Relaxed structures: Pm-3m RuAl(100) on P-6m2 WC(10-11)

5 cells of RuAl(100) on 4 of WC(10-11), with [010] along [1-210]; the film is strained by +1.8% and −2.5% in the plane and +0.6% along its normal. The learned potential PET-MAD placed the film on the substrate, for up to three pairs of terminations. DFT then relaxed up to 6 Å on each side of the interface, with the rest of the substrate held and the rest of the film rigid, and the same atoms of each slab alone.

The interface (20 Al, 28 C, 20 Ru and 28 W atoms), relaxed in r2SCAN+rVV10:
96
Lattice="2.9049 0 0 0 15.1547 0 0 0 38.4" pbc="T T F"
C 2.902 2.945 7.381
C 1.45 6.734 7.381
C 2.902 10.522 7.381
C 1.45 14.311 7.381
W 1.454 1.397 7.668
W 0.002 5.185 7.668
W 1.454 8.974 7.668
W 0.002 12.763 7.668
C 2.904 0.858 9.224
C 1.452 4.646 9.224
C 2.904 8.435 9.224
C 1.452 12.224 9.224
W 2.904 3.023 9.517
W 1.452 6.812 9.517
W 2.904 10.601 9.517
W 1.452 14.389 9.517
C 1.451 2.513 11.12
C 2.904 6.301 11.12
C 1.451 10.09 11.12
C 2.904 13.879 11.12
W 0 0.901 11.424
W 1.453 4.69 11.424
W 0 8.479 11.424
W 1.453 12.268 11.424
C 1.453 0.393 13.002
C 0 4.182 13.002
C 1.453 7.971 13.002
C 0 11.759 13.002
W 1.453 2.566 13.316
W 0 6.355 13.316
W 1.453 10.143 13.316
W 0 13.932 13.316
C 0 2.06 14.898
C 1.453 5.848 14.867
C 0 9.635 14.897
C 1.452 13.423 14.886
W 1.452 0.448 15.198
W 0 4.232 15.185
W 1.452 8.033 15.188
W 0 11.809 15.195
C 1.452 3.72 16.766
C 0 7.526 16.772
C 1.453 11.286 16.768
C 0 15.115 16.759
W 1.452 5.907 17.033
W 0 2.128 17.108
W 0 9.678 17.099
W 1.452 13.472 17.08
C 0 5.386 18.541
C 0 12.953 18.632
C 1.452 1.641 18.772
C 1.453 9.148 18.758
W 1.452 3.859 18.921
W 0 7.484 18.926
W 1.452 11.356 18.923
W 0 15.127 18.922
Ru 2.904 9.543 20.447
Ru 0 2.28 20.563
Ru 2.905 5.511 20.634
Ru 2.905 12.607 20.777
Ru 1.453 14.978 20.986
Al 1.452 7.506 21.809
Al 1.452 4.273 22.222
Al 1.452 10.756 22.183
Al 1.452 1.571 22.59
Al 1.452 13.395 22.697
Ru 2.904 6.04 23.522
Ru 2.904 8.966 23.481
Ru 2.904 15.083 23.825
Ru 2.904 3.029 23.852
Ru 2.904 11.93 23.899
Al 1.452 4.586 25.238
Al 1.452 7.502 25.172
Al 1.452 10.381 25.247
Al 1.452 1.442 25.321
Al 1.452 13.554 25.342
Ru 2.904 2.946 26.752
Ru 2.904 5.977 26.752
Ru 2.904 9.008 26.752
Ru 2.904 12.039 26.752
Ru 2.904 15.07 26.752
Al 1.453 1.431 28.208
Al 1.453 4.462 28.208
Al 1.453 7.493 28.208
Al 1.453 10.524 28.208
Al 1.453 13.555 28.208
Ru 2.905 2.945 29.764
Ru 2.905 5.976 29.764
Ru 2.905 9.007 29.764
Ru 2.905 12.037 29.764
Ru 2.905 15.069 29.764
Al 1.453 1.432 31.04
Al 1.453 4.463 31.04
Al 1.453 7.494 31.04
Al 1.453 10.525 31.04
Al 1.453 13.556 31.04

The strained slab of Pm-3m RuAl(100) alone (20 Al and 20 Ru atoms), relaxed in r2SCAN+rVV10:
40
Lattice="2.9049 0 0 0 15.1547 0 0 0 24" pbc="T T F"
Ru 2.902 3.148 6.932
Ru 2.902 5.731 6.932
Ru 2.902 9.196 6.929
Ru 2.902 14.838 6.93
Ru 2.902 12.016 7.027
Al 1.449 1.397 8.257
Al 1.449 7.482 8.257
Al 1.449 4.439 8.519
Al 1.449 10.517 8.464
Al 1.449 13.516 8.464
Ru 2.902 2.878 9.83
Ru 2.902 6 9.83
Ru 2.902 8.958 9.821
Ru 2.902 15.075 9.821
Ru 2.902 12.017 9.894
Al 1.449 4.439 11.329
Al 1.449 1.405 11.352
Al 1.449 7.473 11.352
Al 1.449 10.474 11.352
Al 1.449 13.559 11.352
Ru 2.902 2.924 12.814
Ru 2.902 5.955 12.814
Ru 2.902 8.986 12.814
Ru 2.902 12.017 12.814
Ru 2.902 15.047 12.814
Al 1.45 1.408 14.27
Al 1.45 4.439 14.27
Al 1.45 7.47 14.27
Al 1.45 10.501 14.27
Al 1.45 13.532 14.27
Ru 2.902 2.922 15.826
Ru 2.902 5.953 15.826
Ru 2.902 8.984 15.826
Ru 2.902 12.015 15.826
Ru 2.902 15.046 15.826
Al 1.45 1.41 17.102
Al 1.45 4.441 17.102
Al 1.45 7.472 17.102
Al 1.45 10.503 17.102
Al 1.45 13.534 17.102
